Relaxed structures from a DFT study of the etch step (*O)3Si(OH) + HF(g) + HF(g) → (*O)3SiF + HF(g) + H2O(g) (HF replacing OH, with a second HF as the proton's relay) on α-quartz SiO2(10-10) with 7.6 vicinal silanols per nm²

They can include metastable forms, forms that only their symmetry keeps from distorting, and reference structures, such as a clean host or a free molecule. Many lattices were held, and may come from another functional. Learned potentials proposed many of the starting structures, and made any amorphous part.

A slab (2 F, 22 H, 70 O and 30 Si atoms), relaxed in r2SCAN+rVV10 with the first 50 atoms held:
124
Lattice="11.1211 0 0 0.9374 11.7659 0 0 0 25" pbc="T T F"
O 2.27 1.44 6
O 9.13 3.794 6
O 4.869 6.147 6
O 11.729 8.5 6
O 7.468 10.853 6
H 9.507 0.821 6.15
H 1.326 1.627 6.058
H 5.245 3.174 6.15
H 8.186 3.98 6.058
H 0.985 5.527 6.15
H 3.925 6.333 6.058
H 7.845 7.88 6.15
H 10.785 8.686 6.058
H 3.584 10.234 6.15
H 6.524 11.04 6.058
O 10.154 1.363 6.607
O 5.893 3.716 6.607
O 1.633 6.069 6.607
O 8.493 8.422 6.607
O 4.232 10.776 6.607
Si 2.844 0.477 7.166
Si 9.704 2.83 7.166
Si 5.443 5.183 7.166
Si 1.182 7.536 7.166
Si 8.042 9.889 7.166
O 4.239 1.069 7.729
O 11.099 3.422 7.729
O 6.838 5.776 7.729
O 2.577 8.129 7.729
O 9.437 10.482 7.729
O 1.736 0.404 8.335
O 8.596 2.757 8.335
O 4.335 5.111 8.335
O 11.195 7.464 8.335
O 6.935 9.817 8.335
O 6.589 1.14 8.897
O 2.328 3.493 8.897
O 9.188 5.846 8.897
O 4.928 8.199 8.897
O 11.788 10.553 8.897
Si 5.005 1.33 9.123
Si 0.744 3.684 9.123
Si 7.604 6.037 9.123
Si 3.343 8.39 9.123
Si 10.203 10.743 9.123
Si 8.002 1.723 9.425
Si 3.741 4.076 9.425
Si 10.601 6.429 9.425
Si 6.34 8.782 9.425
Si 2.079 11.135 9.425
O 9.006 0.482 9.655
O 4.742 2.834 9.654
O 0.484 5.189 9.652
O 7.345 7.542 9.655
O 3.085 9.897 9.651
O 4.456 0.283 10.226
O 11.315 2.631 10.213
O 7.022 4.981 10.197
O 2.803 7.349 10.238
O 9.635 9.688 10.202
O 0.951 0.153 10.82
O 7.788 2.502 10.817
O 3.543 4.866 10.819
O 10.405 7.213 10.818
O 6.144 9.566 10.822
Si 0.624 1.629 11.396
Si 7.438 3.975 11.385
Si 3.231 6.336 11.424
Si 10.086 8.692 11.384
Si 5.837 11.042 11.401
O 1.958 2.186 12.126
O 8.761 4.564 12.097
O 4.576 6.905 12.133
O 11.428 9.284 12.069
O 7.173 11.608 12.12
O 10.488 1.521 12.4
O 6.186 3.848 12.395
O 8.864 8.599 12.427
O 4.601 10.928 12.441
O 2.006 6.226 12.467
O 11.15 4.601 13.214
O 6.923 7.052 13.317
O 2.632 9.33 13.313
O 4.283 2.286 13.406
Si 9.583 4.88 13.449
O 9.523 11.719 13.373
Si 6.999 0.2 13.498
Si 2.695 2.54 13.519
Si 5.335 7.246 13.519
Si 1.047 9.604 13.465
Si 4.069 9.987 13.638
Si 10.04 0.614 13.664
Si 5.738 2.963 13.678
Si 1.438 5.295 13.674
Si 8.383 7.663 13.661
O 6.778 1.744 13.886
O 2.466 4.072 13.928
O 9.401 6.43 13.852
O 5.101 8.795 13.948
O 0.899 11.163 13.851
O 2.139 1.539 14.702
O 9.058 3.913 14.663
O 4.803 6.276 14.705
O 11.593 8.665 14.665
O 7.404 10.99 14.702
H 2.733 0.052 14.941
H 10.665 8.749 14.944
O 10.191 1.489 15.014
H 1.212 1.627 14.986
H 9.769 2.376 15.012
O 5.878 3.852 15.014
H 8.141 4.002 14.968
H 5.448 4.738 15.012
O 1.315 6.099 15.048
H 1.033 7.032 15.033
O 8.511 8.521 15.026
H 8.09 9.405 15.032
O 4.078 10.907 14.999
H 6.51 11.123 15.042
H 4.298 6.685 15.445
H 4.153 10.292 16.347
F 3.546 7.499 16.664
H 3.846 8.371 16.932
F 4.246 9.807 17.194

A slab (1 F, 19 H, 69 O and 30 Si atoms), relaxed in r2SCAN+rVV10 with the first 50 atoms held:
119
Lattice="11.1211 0 0 0.9374 11.7659 0 0 0 25" pbc="T T F"
O 2.27 1.44 6
O 9.13 3.794 6
O 4.869 6.147 6
O 11.729 8.5 6
O 7.468 10.853 6
H 9.507 0.821 6.15
H 1.326 1.627 6.058
H 5.245 3.174 6.15
H 8.186 3.98 6.058
H 0.985 5.527 6.15
H 3.925 6.333 6.058
H 7.845 7.88 6.15
H 10.785 8.686 6.058
H 3.584 10.234 6.15
H 6.524 11.04 6.058
O 10.154 1.363 6.607
O 5.893 3.716 6.607
O 1.633 6.069 6.607
O 8.493 8.422 6.607
O 4.232 10.776 6.607
Si 2.844 0.477 7.166
Si 9.704 2.83 7.166
Si 5.443 5.183 7.166
Si 1.182 7.536 7.166
Si 8.042 9.889 7.166
O 4.239 1.069 7.729
O 11.099 3.422 7.729
O 6.838 5.776 7.729
O 2.577 8.129 7.729
O 9.437 10.482 7.729
O 1.736 0.404 8.335
O 8.596 2.757 8.335
O 4.335 5.111 8.335
O 11.195 7.464 8.335
O 6.935 9.817 8.335
O 6.589 1.14 8.897
O 2.328 3.493 8.897
O 9.188 5.846 8.897
O 4.928 8.199 8.897
O 11.788 10.553 8.897
Si 5.005 1.33 9.123
Si 0.744 3.684 9.123
Si 7.604 6.037 9.123
Si 3.343 8.39 9.123
Si 10.203 10.743 9.123
Si 8.002 1.723 9.425
Si 3.741 4.076 9.425
Si 10.601 6.429 9.425
Si 6.34 8.782 9.425
Si 2.079 11.135 9.425
O 9.006 0.483 9.651
O 4.746 2.835 9.651
O 0.485 5.19 9.651
O 7.342 7.542 9.655
O 3.085 9.896 9.655
O 4.442 0.282 10.223
O 11.33 2.635 10.23
O 7.067 4.987 10.22
O 2.796 7.346 10.222
O 9.62 9.689 10.197
O 0.938 0.15 10.822
O 7.81 2.504 10.821
O 3.555 4.867 10.816
O 10.389 7.213 10.815
O 6.11 9.558 10.821
Si 0.689 1.642 11.411
Si 7.521 3.988 11.399
Si 3.204 6.33 11.404
Si 10.023 8.68 11.385
Si 5.81 11.036 11.399
O 2.08 2.183 12.038
O 8.872 4.541 12.101
O 11.333 9.265 12.129
O 7.155 11.581 12.098
O 4.52 6.897 12.168
O 6.288 3.912 12.433
O 1.931 6.218 12.385
O 8.754 8.548 12.374
O 10.638 1.583 12.517
O 4.587 10.926 12.462
O 9.573 11.71 13.077
O 4.383 2.289 13.313
O 2.583 9.311 13.261
Si 7.081 0.211 13.393
O 11.185 4.647 13.421
O 6.868 6.998 13.425
Si 2.786 2.537 13.458
Si 9.597 4.891 13.507
Si 1.003 9.588 13.49
Si 5.279 7.216 13.556
Si 4.019 9.95 13.605
Si 10.02 0.606 13.652
Si 5.815 2.956 13.652
Si 1.53 5.294 13.66
Si 8.335 7.655 13.662
O 6.878 1.749 13.823
O 2.605 4.105 13.795
O 9.384 6.451 13.859
O 5.053 8.775 13.946
O 11.968 11.132 13.912
O 7.499 11.042 14.647
O 2.119 1.73 14.678
O 9.008 3.955 14.707
O 11.632 8.604 14.699
H 2.293 0.795 14.833
O 4.743 6.251 14.757
F 3.871 10.835 14.919
O 9.77 1.353 15.045
H 9.543 2.302 15.025
O 5.925 3.797 15.031
H 8.073 4.036 14.959
O 1.721 6.178 15.005
H 3.796 6.271 14.989
H 1.274 7.051 15.017
O 8.497 8.56 14.992
H 10.705 8.65 14.985
H 8.105 9.458 14.953
H 5.475 4.667 15.052
H 7.36 11.513 15.475
